Relaxed structures: R3c LiNbO3(11-20) on R3c LiTaO3(11-20)

1 cell of LiNbO3(11-20) on 1 of LiTaO3(11-20), with [1-10-1] along [1-10-1]; the film is strained by +0.0% and −0.4% in the plane and +0.3% along its normal. The learned potential PET-MAD placed the film on the substrate, for up to three pairs of terminations. DFT then relaxed up to 6 Å on each side of the interface, with the rest of the substrate held and the rest of the film rigid, and the same atoms of each slab alone.

The interface (32 Li, 16 Nb, 96 O and 16 Ta atoms), relaxed in r2SCAN+rVV10:
160
Lattice="5.4536 0 0 0.6605 7.4462 0 0 0 56" pbc="T T F"
O 1.728 5.272 7.332
O 1.399 1.202 7.824
O 5.033 3.453 8.046
Ta 5.878 5.208 8.503
O 5.327 7.134 8.639
Li 2.701 0.148 8.742
Ta 5.378 1.623 8.71
Li 3.122 3.708 8.781
O 3.399 1.908 9.633
O 1.566 4.666 9.875
O 4.299 4.86 10.188
O 0.656 1.926 10.4
O 2.744 7.153 10.637
Ta 2.565 1.626 11.294
Li 5.759 3.82 11.257
Ta 2.895 5.355 11.3
Li 0.15 0.046 11.477
O 2.548 3.41 11.947
O 1.032 5.703 12.238
O 4.054 0.999 12.295
O 1.311 1.03 12.861
O 3.772 5.703 12.951
O 5.239 3.431 13.217
Li 2.76 0.021 13.871
Ta 5.257 1.629 13.871
Li 3.09 3.744 13.871
Ta 5.587 5.352 13.871
O 5.569 7.154 14.524
O 3.444 1.983 14.779
O 1.66 4.754 14.865
O 4.387 4.754 15.433
O 0.717 1.983 15.518
O 2.842 7.154 15.774
Li 0.033 0.021 16.427
Ta 2.53 1.629 16.427
Li 0.363 3.744 16.427
Ta 2.86 5.352 16.427
O 2.512 3.431 17.08
O 1.047 5.706 17.336
O 4.056 1.031 17.421
O 1.33 1.031 17.989
O 3.774 5.706 18.075
O 5.239 3.431 18.33
Li 2.76 0.021 18.983
Ta 5.257 1.629 18.983
Li 3.09 3.744 18.983
Ta 5.587 5.352 18.983
O 5.569 7.154 19.637
O 3.444 1.983 19.892
O 1.66 4.754 19.978
O 4.387 4.754 20.545
O 0.717 1.983 20.631
O 2.842 7.154 20.886
Li 0.033 0.021 21.54
Ta 2.53 1.629 21.54
Li 0.363 3.744 21.54
Ta 2.86 5.352 21.54
O 2.512 3.431 22.193
O 1.045 5.707 22.45
O 4.05 1.032 22.536
O 1.325 1.031 23.102
O 3.77 5.702 23.186
O 5.242 3.43 23.443
Li 2.755 0.018 24.096
Ta 5.261 1.637 24.095
Li 3.082 3.75 24.096
Ta 5.591 5.361 24.097
O 5.564 7.154 24.749
O 3.44 1.988 25.007
O 1.649 4.757 25.094
O 0.707 1.976 25.746
O 4.381 4.756 25.659
O 2.839 7.153 26
Li 0.368 3.75 26.646
Li 0.021 0.04 26.654
Ta 2.54 1.635 26.651
Ta 2.872 5.359 26.656
O 2.497 3.432 27.305
O 1.034 5.719 27.563
O 4.033 1.024 27.654
O 1.317 1.028 28.22
O 3.749 5.699 28.307
O 5.224 3.428 28.539
Li 2.782 0.04 29.208
Nb 5.288 1.68 29.206
Li 3.098 3.779 29.21
Nb 5.616 5.403 29.217
O 5.541 7.153 29.883
O 3.413 1.997 30.12
O 1.625 4.744 30.207
O 4.358 4.742 30.78
O 0.679 1.984 30.864
O 2.814 7.152 31.104
Li 0.048 0.061 31.774
Nb 2.567 1.677 31.771
Li 0.378 3.773 31.77
Nb 2.897 5.398 31.772
O 2.475 3.429 32.44
O 1.01 5.715 32.68
O 4.024 1.025 32.765
O 1.298 1.022 33.342
O 3.734 5.712 33.427
O 5.2 3.431 33.67
Li 2.77 0.051 34.335
Nb 5.296 1.675 34.336
Li 3.1 3.774 34.335
Nb 5.626 5.398 34.334
O 5.53 7.154 35
O 3.403 1.988 35.241
O 1.628 4.745 35.329
O 4.355 4.745 35.904
O 0.676 1.988 35.992
O 2.804 7.154 36.233
Li 0.043 0.051 36.898
Nb 2.569 1.675 36.897
Li 0.374 3.774 36.898
Nb 2.899 5.398 36.899
O 2.473 3.431 37.563
O 1.006 5.712 37.804
O 4.025 1.022 37.892
O 1.298 1.022 38.467
O 3.733 5.712 38.555
O 5.2 3.431 38.796
Li 2.77 0.051 39.461
Nb 5.296 1.675 39.462
Li 3.1 3.774 39.461
Nb 5.626 5.398 39.46
O 5.53 7.154 40.126
O 3.403 1.988 40.367
O 1.628 4.745 40.455
O 4.355 4.745 41.03
O 0.676 1.988 41.118
O 2.804 7.154 41.359
Li 0.043 0.051 42.024
Nb 2.569 1.675 42.023
Li 0.374 3.774 42.024
Nb 2.899 5.398 42.025
O 2.473 3.431 42.689
O 1.003 5.713 42.932
O 4.021 1.011 43.019
O 1.305 0.988 43.597
O 3.713 5.704 43.683
O 5.223 3.421 43.941
Li 2.874 0.072 44.433
Nb 5.312 1.66 44.583
Li 3.087 3.855 44.645
Nb 5.656 5.398 44.595
O 5.455 7.156 45.273
O 3.358 1.929 45.496
O 1.593 4.844 45.661
O 4.354 4.682 46.112
O 0.644 1.914 46.248
Li 0.465 3.698 46.984
Li 5.451 0.194 47.101
Nb 2.667 1.631 47.193
O 2.571 7.145 47.242
Nb 3.153 5.23 47.431
O 2.273 3.455 47.846
O 4.121 1.196 48.071
O 4.302 5.344 48.713

The strained slab of R3c LiNbO3(11-20) alone (16 Li, 16 Nb and 48 O atoms), relaxed in r2SCAN+rVV10:
80
Lattice="5.4536 0 0 0.6605 7.4462 0 0 0 34.56" pbc="T T F"
O 1.635 5.35 6.763
O 1.412 1.209 7.369
O 5.023 3.466 7.604
Nb 5.908 5.229 8.013
Nb 5.409 1.631 8.243
O 5.321 7.147 8.193
Li 2.736 0.192 8.32
Li 3.206 3.71 8.43
O 3.39 1.922 9.189
O 1.638 4.682 9.35
O 4.341 4.86 9.787
O 0.65 1.935 9.941
O 2.743 7.164 10.169
Li 0.369 3.851 10.803
Nb 2.943 5.405 10.845
Nb 2.598 1.668 10.853
Li 0.152 0.077 11.004
O 2.513 3.425 11.506
O 4.05 1.002 11.845
O 1.006 5.718 11.774
O 1.31 1.024 12.426
O 3.748 5.716 12.516
O 5.213 3.436 12.76
Li 2.783 0.056 13.425
Nb 5.309 1.68 13.425
Li 3.114 3.78 13.425
Nb 5.639 5.404 13.424
O 5.543 7.16 14.089
O 3.416 1.994 14.331
O 1.642 4.751 14.419
O 4.368 4.751 14.994
O 0.689 1.994 15.081
O 2.817 7.16 15.323
Li 0.057 0.056 15.988
Nb 2.582 1.68 15.987
Li 0.387 3.78 15.988
Nb 2.912 5.404 15.989
O 2.486 3.436 16.652
O 1.02 5.717 16.894
O 4.038 1.028 16.982
O 1.311 1.028 17.557
O 3.746 5.717 17.645
O 5.213 3.436 17.886
Nb 5.639 5.404 18.55
Li 2.783 0.056 18.551
Nb 5.309 1.68 18.552
Li 3.114 3.78 18.55
O 5.543 7.16 19.215
O 3.416 1.994 19.457
O 1.642 4.751 19.545
O 4.368 4.751 20.12
O 0.689 1.994 20.207
O 2.817 7.16 20.449
Li 0.057 0.056 21.113
Nb 2.582 1.68 21.113
Li 0.387 3.78 21.114
Nb 2.912 5.404 21.114
O 2.486 3.436 21.779
O 1.016 5.718 22.021
O 4.034 1.016 22.109
O 1.318 0.994 22.686
O 3.726 5.709 22.773
O 5.237 3.427 23.031
Li 2.887 0.077 23.523
Nb 5.325 1.666 23.672
Li 3.1 3.86 23.734
Nb 5.669 5.403 23.685
O 5.468 7.161 24.363
O 3.372 1.934 24.585
O 1.606 4.849 24.75
O 4.367 4.687 25.202
O 0.657 1.919 25.337
Li 0.478 3.703 26.074
Li 5.465 0.199 26.191
Nb 2.68 1.636 26.283
O 2.584 7.15 26.331
Nb 3.166 5.235 26.521
O 2.286 3.46 26.935
O 4.135 1.202 27.16
O 4.315 5.35 27.803

The interface (32 Li, 16 Nb, 96 O and 16 Ta atoms), relaxed in r2SCAN+rVV10:
160
Lattice="5.4536 0 0 0.6605 7.4462 0 0 0 53.76" pbc="T T F"
O 1.728 5.272 6.527
O 1.399 1.202 7.019
O 5.033 3.453 7.241
Ta 5.878 5.208 7.698
O 5.327 7.134 7.834
Li 2.701 0.148 7.937
Ta 5.378 1.623 7.905
Li 3.122 3.708 7.976
O 3.399 1.908 8.827
O 1.566 4.666 9.07
O 4.299 4.86 9.383
O 0.656 1.926 9.595
O 2.744 7.153 9.832
Ta 2.565 1.626 10.489
Li 5.759 3.82 10.452
Ta 2.895 5.355 10.495
Li 0.15 0.046 10.672
O 2.548 3.41 11.142
O 1.032 5.703 11.433
O 4.054 0.999 11.49
O 1.311 1.03 12.056
O 3.772 5.703 12.146
O 5.239 3.431 12.412
Li 2.76 0.021 13.066
Ta 5.257 1.629 13.066
Li 3.09 3.744 13.066
Ta 5.587 5.352 13.066
O 5.569 7.154 13.719
O 3.444 1.983 13.974
O 1.66 4.754 14.06
O 4.387 4.754 14.628
O 0.717 1.983 14.713
O 2.842 7.154 14.969
Li 0.033 0.021 15.622
Ta 2.53 1.629 15.622
Li 0.363 3.744 15.622
Ta 2.86 5.352 15.622
O 2.512 3.431 16.275
O 1.047 5.706 16.531
O 4.056 1.031 16.616
O 1.33 1.031 17.184
O 3.774 5.706 17.27
O 5.239 3.431 17.525
Li 2.76 0.021 18.178
Ta 5.257 1.629 18.178
Li 3.09 3.744 18.178
Ta 5.587 5.352 18.178
O 5.569 7.154 18.832
O 3.444 1.983 19.087
O 1.66 4.754 19.173
O 4.387 4.754 19.74
O 0.717 1.983 19.826
O 2.842 7.154 20.081
Li 0.033 0.021 20.735
Ta 2.53 1.629 20.735
Li 0.363 3.744 20.735
Ta 2.86 5.352 20.735
O 2.512 3.431 21.388
O 1.046 5.708 21.645
O 4.051 1.032 21.731
O 1.325 1.031 22.297
O 3.77 5.702 22.381
O 5.242 3.43 22.638
Li 2.755 0.018 23.29
Ta 5.261 1.637 23.29
Li 3.083 3.751 23.291
Ta 5.591 5.361 23.292
O 5.564 7.154 23.944
O 3.44 1.988 24.202
O 1.649 4.757 24.289
O 0.707 1.976 24.941
O 4.382 4.756 24.854
O 2.839 7.154 25.195
Li 0.021 0.041 25.849
Ta 2.54 1.635 25.846
Li 0.368 3.75 25.841
Ta 2.872 5.359 25.852
O 2.498 3.432 26.5
O 4.034 1.024 26.85
O 1.034 5.72 26.758
O 1.317 1.029 27.416
O 3.75 5.7 27.502
O 5.224 3.429 27.735
Li 2.783 0.04 28.403
Nb 5.288 1.68 28.401
Li 3.097 3.779 28.405
Nb 5.616 5.404 28.412
O 5.541 7.153 29.078
O 3.413 1.998 29.315
O 1.626 4.745 29.402
O 4.359 4.742 29.975
O 0.679 1.984 30.059
O 2.815 7.153 30.299
Li 0.048 0.061 30.969
Nb 2.567 1.677 30.966
Li 0.378 3.773 30.965
Nb 2.897 5.399 30.967
O 2.475 3.43 31.635
O 1.01 5.715 31.875
O 4.024 1.025 31.96
O 1.298 1.022 32.537
O 3.734 5.713 32.622
O 5.2 3.432 32.866
Li 2.77 0.052 33.531
Nb 5.296 1.676 33.531
Li 3.101 3.775 33.53
Nb 5.626 5.399 33.529
O 5.53 7.155 34.195
O 3.403 1.989 34.437
O 1.629 4.746 34.524
O 4.355 4.746 35.099
O 0.676 1.989 35.187
O 2.804 7.155 35.429
Li 0.044 0.052 36.093
Nb 2.569 1.676 36.093
Li 0.374 3.775 36.093
Nb 2.899 5.399 36.094
O 2.473 3.432 36.758
O 1.007 5.712 37
O 4.025 1.023 37.087
O 1.298 1.023 37.662
O 3.734 5.712 37.75
O 5.2 3.432 37.992
Li 2.77 0.052 38.656
Nb 5.296 1.676 38.657
Li 3.101 3.775 38.656
Nb 5.626 5.399 38.656
O 5.53 7.155 39.321
O 3.403 1.989 39.563
O 1.629 4.746 39.65
O 4.355 4.746 40.225
O 0.676 1.989 40.313
O 2.804 7.155 40.555
Li 0.044 0.052 41.219
Nb 2.569 1.676 41.219
Li 0.374 3.775 41.22
Nb 2.899 5.399 41.22
O 2.473 3.432 41.884
O 1.019 5.69 42.137
O 4.032 1.048 42.215
O 1.354 1.004 42.822
O 3.771 5.774 42.863
O 5.212 3.403 43.133
Li 2.908 0.152 43.63
Li 3.191 3.678 43.718
Nb 5.513 5.419 43.794
Nb 5.426 1.689 43.877
O 5.626 7.16 44.482
O 1.748 4.707 44.613
O 3.475 1.883 44.67
O 4.394 4.819 45.298
O 0.765 2.071 45.514
Nb 2.524 5.173 46.245
O 2.704 7.133 46.23
Nb 2.81 1.573 46.371
Li 5.369 3.7 46.513
Li 6.066 7.184 46.542
O 2.888 3.39 47.053
O 0.974 5.296 47.153
O 4.197 0.977 47.278

The strained slab of R3c LiNbO3(11-20) alone (16 Li, 16 Nb and 48 O atoms), relaxed in r2SCAN+rVV10:
80
Lattice="5.4536 0 0 0.6605 7.4462 0 0 0 33.6" pbc="T T F"
O 1.5 0.99 6.891
O 3.704 5.284 7.022
O 5.64 3.396 7.119
Li 2.633 3.701 7.629
Li 3.351 7.18 7.615
Nb 5.559 1.576 7.788
Nb 5.264 5.174 7.915
O 5.446 7.139 7.912
O 3.521 2.081 8.661
O 1.673 4.828 8.874
O 0.77 1.891 9.49
O 4.494 4.728 9.557
O 2.92 7.166 9.692
Nb 2.716 1.694 10.289
Li 0.472 3.684 10.449
Nb 2.807 5.42 10.377
Li 0.198 0.157 10.538
O 2.502 3.412 11.034
O 4.1 1.013 11.35
O 1.067 5.783 11.318
O 1.324 1.061 11.957
O 3.761 5.691 12.04
O 5.215 3.438 12.291
Li 2.785 0.058 12.956
Nb 5.311 1.682 12.956
Li 3.115 3.781 12.955
Nb 5.641 5.405 12.955
O 5.545 7.161 13.62
O 3.418 1.996 13.862
O 1.643 4.752 13.95
O 4.37 4.752 14.525
O 0.691 1.996 14.612
O 2.819 7.161 14.854
Li 0.059 0.058 15.518
Nb 2.584 1.682 15.518
Li 0.389 3.781 15.519
Nb 2.914 5.405 15.519
O 2.488 3.438 16.183
O 1.022 5.719 16.425
O 4.04 1.029 16.513
O 1.313 1.029 17.088
O 3.748 5.719 17.175
O 5.215 3.438 17.417
Li 2.785 0.058 18.082
Nb 5.311 1.682 18.082
Li 3.115 3.781 18.081
Nb 5.641 5.405 18.081
O 5.545 7.161 18.746
O 3.418 1.996 18.988
O 1.643 4.752 19.076
O 0.691 1.996 19.738
O 4.37 4.752 19.651
O 2.819 7.161 19.98
Li 0.059 0.058 20.644
Nb 2.584 1.682 20.644
Li 0.389 3.781 20.645
Nb 2.914 5.405 20.645
O 2.488 3.438 21.309
O 4.046 1.054 21.64
O 1.034 5.696 21.562
O 1.369 1.01 22.247
O 3.786 5.78 22.288
O 5.227 3.41 22.558
Li 2.923 0.158 23.056
Li 3.205 3.684 23.143
Nb 5.528 5.425 23.22
Nb 5.441 1.695 23.303
O 5.641 7.166 23.907
O 1.763 4.714 24.038
O 3.49 1.889 24.096
O 4.409 4.826 24.724
O 0.78 2.077 24.939
Nb 2.539 5.18 25.67
O 2.719 7.139 25.655
Nb 2.825 1.58 25.796
Li 5.384 3.706 25.938
Li 6.081 7.19 25.967
O 2.903 3.396 26.479
O 0.989 5.302 26.578
O 4.212 0.983 26.703

The interface (32 Li, 16 Nb, 96 O and 16 Ta atoms), relaxed in r2SCAN+rVV10:
160
Lattice="5.4536 0 0 0.6605 7.4462 0 0 0 53.76" pbc="T T F"
O 1.459 1.001 6.773
O 3.684 5.318 6.88
O 5.577 3.393 7.006
Li 2.628 3.689 7.478
Li 3.29 7.171 7.462
Ta 5.497 1.573 7.687
Ta 5.247 5.171 7.79
O 5.441 7.133 7.833
O 3.503 2.045 8.541
O 1.659 4.832 8.716
O 0.751 1.888 9.373
O 4.472 4.71 9.421
O 2.903 7.151 9.584
Ta 2.657 1.63 10.165
Ta 2.766 5.359 10.245
Li 0.433 3.647 10.329
Li 0.175 0.107 10.398
O 2.503 3.407 10.881
O 4.098 1.019 11.223
O 1.067 5.752 11.186
O 1.323 1.058 11.805
O 3.78 5.685 11.901
O 5.239 3.431 12.165
Li 2.76 0.021 12.818
Ta 5.257 1.629 12.818
Li 3.09 3.744 12.818
Ta 5.587 5.352 12.818
O 5.569 7.154 13.471
O 3.444 1.983 13.727
O 1.66 4.754 13.812
O 4.387 4.754 14.38
O 0.717 1.983 14.466
O 2.842 7.154 14.721
Li 0.033 0.021 15.374
Ta 2.53 1.629 15.374
Li 0.363 3.744 15.374
Ta 2.86 5.352 15.374
O 2.512 3.431 16.028
O 1.047 5.706 16.283
O 4.056 1.031 16.369
O 1.33 1.031 16.936
O 3.774 5.706 17.022
O 5.239 3.431 17.277
Li 2.76 0.021 17.931
Ta 5.257 1.629 17.931
Li 3.09 3.744 17.931
Ta 5.587 5.352 17.931
O 5.569 7.154 18.584
O 3.444 1.983 18.839
O 1.66 4.754 18.925
O 4.387 4.754 19.493
O 0.717 1.983 19.578
O 2.842 7.154 19.834
Li 0.033 0.021 20.487
Ta 2.53 1.629 20.487
Li 0.363 3.744 20.487
Ta 2.86 5.352 20.487
O 2.512 3.431 21.14
O 1.045 5.707 21.397
O 4.05 1.032 21.483
O 1.325 1.031 22.05
O 3.77 5.702 22.133
O 5.242 3.43 22.39
Li 2.755 0.018 23.043
Ta 5.261 1.637 23.043
Li 3.083 3.751 23.043
Ta 5.591 5.361 23.044
O 5.564 7.154 23.696
O 3.44 1.988 23.954
O 1.649 4.757 24.042
O 4.381 4.756 24.607
O 0.707 1.976 24.693
O 2.839 7.153 24.948
Li 0.021 0.04 25.601
Ta 2.54 1.635 25.599
Li 0.367 3.749 25.594
Ta 2.872 5.358 25.604
O 2.497 3.432 26.252
O 1.034 5.719 26.511
O 4.033 1.024 26.602
O 1.317 1.029 27.168
O 3.749 5.699 27.255
O 5.223 3.428 27.487
Li 2.783 0.04 28.155
Nb 5.288 1.679 28.154
Li 3.098 3.778 28.157
Nb 5.616 5.403 28.164
O 5.541 7.153 28.831
O 3.413 1.997 29.068
O 1.625 4.744 29.155
O 4.358 4.742 29.728
O 0.679 1.984 29.812
O 2.814 7.152 30.052
Li 0.048 0.06 30.722
Nb 2.567 1.676 30.719
Li 0.377 3.772 30.717
Nb 2.897 5.398 30.719
O 2.475 3.429 31.388
O 1.01 5.715 31.628
O 4.024 1.024 31.713
O 1.298 1.022 32.289
O 3.734 5.712 32.375
O 5.2 3.431 32.618
Li 2.77 0.051 33.283
Nb 5.295 1.675 33.284
Li 3.1 3.774 33.283
Nb 5.626 5.398 33.282
O 5.53 7.154 33.947
O 3.403 1.988 34.189
O 1.628 4.745 34.277
O 0.676 1.988 34.94
O 4.355 4.745 34.852
O 2.803 7.154 35.181
Li 0.043 0.051 35.846
Nb 2.569 1.675 35.845
Li 0.374 3.774 35.846
Nb 2.899 5.398 35.847
O 2.473 3.431 36.511
O 4.025 1.022 36.84
O 1.006 5.712 36.752
O 1.298 1.022 37.415
O 3.733 5.712 37.503
O 5.2 3.431 37.744
Li 2.77 0.051 38.409
Nb 5.295 1.675 38.41
Li 3.1 3.774 38.409
Nb 5.626 5.398 38.408
O 5.53 7.154 39.074
O 3.403 1.988 39.315
O 1.628 4.745 39.403
O 4.355 4.745 39.978
O 0.676 1.988 40.066
O 2.803 7.154 40.307
Li 0.043 0.051 40.972
Nb 2.569 1.675 40.971
Li 0.374 3.774 40.972
Nb 2.899 5.398 40.973
O 2.473 3.431 41.637
O 1.019 5.689 41.889
O 4.031 1.047 41.968
O 1.353 1.003 42.574
O 3.77 5.773 42.615
O 5.212 3.403 42.886
Li 2.908 0.151 43.383
Li 3.19 3.677 43.47
Nb 5.513 5.418 43.547
Nb 5.426 1.688 43.63
O 5.626 7.159 44.234
O 3.474 1.882 44.423
O 1.748 4.707 44.366
O 4.393 4.819 45.051
O 0.765 2.07 45.267
Nb 2.524 5.173 45.997
O 2.703 7.132 45.982
Nb 2.81 1.573 46.123
Li 5.369 3.699 46.265
Li 6.066 7.183 46.294
O 2.888 3.389 46.806
O 0.974 5.295 46.905
O 4.197 0.976 47.03
